Relaxed structures: Sc3Si5 on ZnTe(110)

The contact is strained to fit the semiconductor's face, in one or more orientations, and the learned potential PET-MAD chose the terminations. DFT then relaxed each cell, with the semiconductor's middle held.

A periodic cell with two interfaces (Sc30Si41Te41Zn37), relaxed in r2SCAN:
149
Lattice="4.3237 6.1147 0 -8.6474 6.1147 0 0.9863 1.0104 43.5539" pbc="T T T"
Zn -4.324 6.115 1.081
Zn 0 6.115 1.081
Zn 4.324 6.115 1.081
Te -6.486 7.643 1.081
Te -2.162 7.643 1.081
Te 2.162 7.643 1.081
Zn -2.162 3.057 3.243
Zn 2.162 3.057 3.243
Te -4.324 4.586 3.243
Te 0 4.586 3.243
Zn -2.162 9.172 3.243
Te -4.324 10.701 3.243
Zn -4.324 6.115 5.405
Zn 0 6.115 5.405
Zn 4.324 6.115 5.405
Te -6.486 7.643 5.405
Te -2.162 7.643 5.405
Te 2.162 7.643 5.405
Te -4.334 4.554 7.525
Te -4.328 10.687 7.548
Zn -2.159 3.041 7.587
Zn 2.151 3.052 7.566
Te -0.006 4.581 7.561
Zn -2.176 9.14 7.591
Zn 4.29 6.169 9.637
Zn -4.326 6.078 9.655
Te -6.484 7.624 9.726
Zn -0.014 6.039 9.759
Te -2.181 7.61 9.765
Te 2.128 7.644 9.773
Zn 2.044 3.148 11.793
Te -4.314 4.445 11.75
Te -4.377 10.74 11.784
Zn -2.268 9.147 11.937
Zn -1.978 3.017 11.977
Te -0.007 4.714 11.998
Zn -4.418 6.187 13.627
Te -6.576 7.635 14.114
Zn 4.03 5.732 14.174
Te -2.53 7.864 14.302
Te 2.531 7.94 14.521
Zn -4.908 9.548 15.142
Te -4.572 4.224 15.567
Te 0.447 4.998 15.582
Sc 0.154 7.628 16.67
Sc 0.706 2.443 16.832
Sc -2.033 4.512 16.876
Sc 2.921 5.696 16.928
Sc -2.699 9.558 16.947
Sc -4.852 6.665 16.95
Si -5.34 9.196 17.649
Si -7.42 6.037 17.656
Si -2.265 7.017 17.825
Si -1.814 2.078 17.922
Si -0.326 5.669 18.614
Si -3.728 3.421 18.674
Si 1.747 4.148 18.99
Si -5.827 4.947 18.992
Si -0.229 0.975 19.103
Si -3.829 8.132 19.065
Sc -6.358 7.618 19.909
Sc -4.214 10.659 19.908
Sc -0.549 3.437 20.192
Sc -3.521 5.685 20.179
Sc 1.676 6.562 20.202
Sc -1.442 8.641 20.195
Si -0.944 6.074 20.908
Si 1.183 9.145 20.918
Si 2.241 3.813 21.362
Si -2.009 11.409 21.355
Si 4.488 6.819 21.48
Si -4.217 8.386 21.451
Si 0.514 5.037 22.318
Si -2.437 7.124 22.331
Si 2.684 8.092 22.323
Si -0.283 10.187 22.314
Sc -2.052 4.555 23.184
Sc 0.118 7.617 23.18
Sc 0.739 2.606 23.432
Sc 2.887 5.633 23.422
Sc -4.823 6.511 23.43
Sc -2.65 9.575 23.436
Si -5.284 9.133 23.846
Si -3.132 12.201 23.867
Si 0.131 5.308 24.689
Si -2.032 6.841 24.718
Si 2.277 8.387 24.694
Si 0.095 9.92 24.673
Si 4.082 7.091 25.441
Si 1.948 4.027 25.475
Si -3.861 8.124 25.471
Si -1.698 11.19 25.458
Sc -6.385 7.606 26.428
Sc -4.194 10.672 26.398
Sc 1.667 6.508 26.645
Sc -0.468 3.452 26.689
Sc -3.598 5.658 26.694
Sc -1.445 8.714 26.708
Si 1.177 9.153 27.127
Si -0.951 6.088 27.228
Si 2.202 3.911 27.825
Si 4.333 6.886 27.82
Si -4.078 8.271 27.814
Si -1.959 11.342 27.83
Si 2.591 8.108 28.682
Si -0.207 10.17 28.828
Si 0.482 5.114 28.874
Si -2.368 7.034 28.941
Sc -2.007 4.482 29.549
Sc -4.952 6.622 29.745
Sc 0.165 7.672 29.676
Sc 0.794 2.574 29.832
Si -3.169 12.17 29.82
Sc -2.804 9.558 29.879
Sc 2.901 5.689 30.018
Te -5.384 9.12 31.334
Te -1.461 2.494 31.695
Zn -2.952 7.025 31.662
Te -1.086 8.699 32.05
Te 0.975 5.591 33.639
Te -3.347 11.89 33.704
Te -3.318 5.58 33.838
Zn -1.089 4.008 33.91
Zn 3.186 4.278 34.042
Zn -1.299 10.378 34.104
Zn 0.993 7.011 35.875
Te -1.201 2.493 36.033
Zn -7.675 7.096 35.957
Zn -3.317 7.161 35.995
Te -5.498 8.641 35.987
Te -1.14 8.633 36.046
Zn -1.176 4.068 38.149
Te -3.337 5.596 38.149
Te 0.986 5.596 38.149
Zn -5.499 10.182 38.149
Zn -1.176 10.182 38.149
Te -3.337 11.711 38.149
Te -1.176 2.539 40.311
Zn -7.661 7.125 40.311
Zn -3.337 7.125 40.311
Zn 0.986 7.125 40.311
Te -5.499 8.654 40.311
Te -1.176 8.654 40.311
Zn -1.176 4.068 42.473
Te -3.337 5.596 42.473
Te 0.986 5.596 42.473
Zn -5.499 10.182 42.473
Zn -1.176 10.182 42.473
Te -3.337 11.711 42.473

A periodic cell with two interfaces (Sc31Si43Te36Zn33), relaxed in r2SCAN:
143
Lattice="0 6.1147 0 -12.9711 0 0 1.7937 0.5007 41.2138" pbc="T T T"
Te -10.809 1.529 1.081
Te -6.486 1.529 1.081
Te -2.162 1.529 1.081
Zn -8.647 6.115 1.081
Zn -4.324 6.115 1.081
Zn 0 6.115 1.081
Zn -10.809 3.057 3.243
Zn -6.486 3.057 3.243
Zn -2.162 3.057 3.243
Te -8.647 4.586 3.243
Te -4.324 4.586 3.243
Te 0 4.586 3.243
Te -10.809 1.529 5.405
Te -6.486 1.529 5.405
Te -2.162 1.529 5.405
Zn -8.647 6.115 5.405
Zn -4.324 6.115 5.405
Zn 0 6.115 5.405
Zn -10.856 3.162 7.477
Te -8.619 4.556 7.52
Te -0.064 4.594 7.516
Zn -6.441 3.046 7.585
Te -4.312 4.592 7.644
Zn -2.184 2.984 7.65
Zn -8.604 0.116 9.511
Te -10.812 1.565 9.532
Zn -0.038 6.229 9.59
Zn -4.236 6.214 9.757
Te -6.468 1.589 9.883
Te -2.149 1.643 9.927
Te -0.219 4.51 11.585
Zn -11.209 2.773 11.799
Te -9.132 4.93 11.78
Te -4.098 5.16 12.47
Sc -6.677 0.344 12.59
Sc -1.612 0.284 13.394
Si -11.714 1.482 13.779
Sc -8.424 3.059 13.784
Si -5.751 2.502 13.942
Si -12.034 5.239 13.865
Sc -3.182 3.235 14.559
Sc -9.543 6.123 14.573
Si -6.78 4.949 14.83
Si -0.61 2.37 14.853
Si -7.195 1.163 15.2
Si -0.963 4.639 15.302
Sc -4.661 0.325 15.587
Sc -11.175 3.484 15.824
Si -2.039 0.845 16.043
Si -8.538 4.2 16.205
Sc 0.507 0.334 16.616
Si -9.016 1.922 16.552
Sc -6.026 3.224 16.691
Si -3.079 4.608 16.876
Si -3.505 2.3 17.17
Si -10.005 5.685 17.268
Sc -0.902 3.119 17.685
Sc -7.397 6.212 17.748
Si -11.211 2.157 18.166
Si -4.893 5.322 18.218
Si -11.658 4.494 18.518
Si -5.23 1.508 18.6
Sc -2.479 0.354 18.843
Sc -8.976 3.428 18.892
Si 0.172 0.813 19.342
Si -6.317 3.827 19.373
Sc -3.638 3.4 19.741
Sc -10.199 0.299 19.905
Si -7.403 1.532 20.141
Si -0.835 4.621 20.074
Si -1.266 2.312 20.41
Si -7.764 5.343 20.444
Sc -5.218 6.15 20.928
Sc -11.694 3.118 20.957
Si -2.652 5.346 21.414
Si -9.17 2.287 21.511
Si -3.057 1.539 21.739
Si -9.534 4.581 21.825
Sc -0.289 0.364 22.12
Sc -6.772 3.366 22.089
Si -4.107 3.825 22.462
Si -10.609 0.794 22.622
Sc -7.956 0.344 23.048
Sc -1.449 3.405 22.983
Si -5.208 1.462 23.273
Si -11.644 4.594 23.361
Si -5.586 5.278 23.593
Si 0.928 2.298 23.718
Sc -3.004 6.121 24.095
Sc -9.495 3.156 24.232
Si -6.926 2.347 24.68
Si -0.446 5.407 24.698
Si -0.952 1.606 25.063
Sc -4.491 3.325 25.099
Si -7.421 4.642 25.095
Sc -11.005 0.32 25.332
Si -1.896 3.911 25.722
Si -8.383 0.9 25.827
Sc -5.691 0.353 26.025
Sc 0.753 3.44 26.327
Si -3.136 1.42 26.428
Si -9.606 4.58 26.884
Si -3.508 5.232 26.939
Si -9.893 2.252 27.046
Sc -1.013 6.172 27.283
Sc -7.199 2.997 27.353
Zn -7.549 5.747 27.994
Zn -2.606 3.066 28.128
Sc -10.98 6.291 28.686
Te -0.16 2.268 29.111
Sc -4.873 5.305 29.238
Te -4.914 2.295 29.408
Te -8.797 1.761 29.576
Te -2.603 5.147 31.341
Te -11.204 5.094 31.396
Zn -9.019 3.597 31.549
Zn -0.426 3.572 31.457
Te -6.862 5.157 31.48
Zn -4.746 3.568 31.757
Zn -2.519 0.438 33.591
Zn -11.199 0.488 33.61
Te -0.392 2.027 33.607
Zn -6.885 0.509 33.663
Te -9.041 2.027 33.67
Te -4.686 1.957 33.743
Zn -9.016 3.558 35.809
Zn -4.692 3.558 35.809
Zn -0.368 3.558 35.809
Te -11.177 5.087 35.809
Te -6.854 5.087 35.809
Te -2.53 5.087 35.809
Zn -11.177 0.501 37.971
Zn -6.854 0.501 37.971
Zn -2.53 0.501 37.971
Te -9.016 2.029 37.971
Te -4.692 2.029 37.971
Te -0.368 2.029 37.971
Zn -9.016 3.558 40.133
Zn -4.692 3.558 40.133
Zn -0.368 3.558 40.133
Te -11.177 5.087 40.133
Te -6.854 5.087 40.133
Te -2.53 5.087 40.133

A periodic cell with two interfaces (Sc31Si43Te36Zn33), relaxed in r2SCAN:
143
Lattice="0 6.1147 0 -12.9711 0 0 -0.4877 -0.275 41.4701" pbc="T T T"
Zn -12.971 0 1.081
Zn -8.647 0 1.081
Zn -4.324 0 1.081
Te -10.809 1.529 1.081
Te -6.486 1.529 1.081
Te -2.162 1.529 1.081
Zn -10.809 3.057 3.243
Zn -6.486 3.057 3.243
Zn -2.162 3.057 3.243
Te -12.971 4.586 3.243
Te -8.647 4.586 3.243
Te -4.324 4.586 3.243
Zn -12.971 0 5.405
Zn -8.647 0 5.405
Zn -4.324 0 5.405
Te -10.809 1.529 5.405
Te -6.486 1.529 5.405
Te -2.162 1.529 5.405
Zn -10.788 3.115 7.529
Zn -6.421 3.12 7.523
Te -8.623 4.595 7.54
Te -4.267 4.606 7.529
Te -12.989 4.548 7.565
Zn -2.188 2.959 7.659
Zn -13 0.266 9.411
Zn -8.616 0.156 9.553
Zn -4.272 0.079 9.661
Te -6.436 1.609 9.662
Te -10.803 1.649 9.776
Te -2.143 1.618 9.922
Te -4.134 4.338 11.557
Te -8.48 4.999 11.863
Sc -6.523 2.918 12.276
Sc -10.545 0.716 12.539
Te -12.996 5.307 12.742
Sc -2.687 5.932 13.538
Zn -8.852 2.791 13.822
Si -5.145 1.122 13.899
Si -5.391 4.878 13.926
Si -11.416 2.715 14.128
Sc -7.709 0.109 14.596
Sc -1.06 3.191 14.725
Si -3.61 3.976 15.123
Si -10.204 0.912 15.195
Si -3.281 1.679 15.368
Si -9.824 4.633 15.453
Sc -6.061 2.877 15.811
Sc -12.541 5.919 15.765
Si -2.228 5.509 16.249
Si -8.729 2.39 16.365
Sc -4.856 5.965 16.677
Sc -11.329 2.896 16.86
Si -1.137 1.67 17.008
Si -7.667 4.718 17.001
Si -7.251 0.896 17.325
Si -0.768 3.994 17.314
Sc -3.304 3.137 17.803
Sc -9.814 0.031 17.858
Si -12.335 0.919 18.391
Si -5.839 3.999 18.369
Si -5.476 1.697 18.655
Si -11.993 4.748 18.725
Sc -1.763 5.935 18.996
Sc -8.225 2.852 19.061
Si -4.411 5.535 19.441
Si -10.901 2.421 19.52
Sc -0.598 2.869 19.893
Sc -7.061 5.928 19.907
Si -3.351 1.689 20.234
Si -9.852 4.705 20.259
Si -9.462 0.894 20.549
Si -2.985 3.994 20.518
Sc -12.006 0.076 21.069
Sc -5.511 3.146 21.069
Si -1.571 0.92 21.581
Si -8.043 3.996 21.604
Si -7.685 1.689 21.89
Si -1.202 4.73 21.891
Sc -10.424 2.863 22.242
Sc -3.962 5.947 22.207
Si -13.106 2.448 22.63
Si -6.625 5.535 22.669
Sc -2.787 2.875 23.15
Sc -9.268 5.928 23.154
Si -5.564 1.703 23.433
Si -12.019 4.75 23.435
Si -11.669 0.932 23.706
Si -5.172 4.017 23.741
Sc -1.241 0.067 24.298
Sc -7.719 3.177 24.3
Si -3.793 0.904 24.778
Si -10.239 3.98 24.801
Si -9.892 1.664 25.125
Si -3.379 4.715 25.166
Sc -12.674 2.894 25.291
Sc -6.221 -0.157 25.391
Si -2.34 2.393 25.909
Si -8.854 5.453 26.111
Sc -5.082 2.831 26.185
Sc -11.497 5.879 26.197
Si -7.861 1.646 26.615
Si -0.736 0.984 26.928
Si -1.024 4.758 26.907
Si -7.37 3.936 27.18
Sc -3.354 0.232 27.384
Sc -9.93 3.163 27.394
Zn -3.123 3.572 28.122
Zn -5.386 4.563 28.441
Te -5.946 1.074 28.464
Sc -13.25 2.858 28.721
Sc -0.415 -0.148 29.288
Te -10.906 1.336 29.526
Te -2.583 1.498 29.938
Te -9.102 4.446 31.553
Te -4.869 4.478 31.612
Te -0.432 4.287 31.7
Zn -11.113 2.802 31.786
Zn -2.787 3.009 32.079
Zn -6.996 3.168 32.25
Zn -9.162 5.749 33.824
Te -7.002 1.222 33.939
Te -11.26 1.256 33.908
Zn -4.831 5.834 33.879
Zn -0.435 5.873 33.91
Te -2.646 1.224 33.977
Zn -11.297 2.782 36.066
Zn -6.973 2.782 36.066
Zn -2.65 2.782 36.066
Te -9.135 4.311 36.066
Te -4.811 4.311 36.066
Te -0.488 4.311 36.066
Te -11.297 1.254 38.227
Te -6.973 1.254 38.227
Te -2.65 1.254 38.227
Zn -9.135 5.84 38.227
Zn -4.811 5.84 38.227
Zn -0.488 5.84 38.227
Zn -11.297 2.782 40.389
Zn -6.973 2.782 40.389
Zn -2.65 2.782 40.389
Te -9.135 4.311 40.389
Te -4.811 4.311 40.389
Te -0.488 4.311 40.389
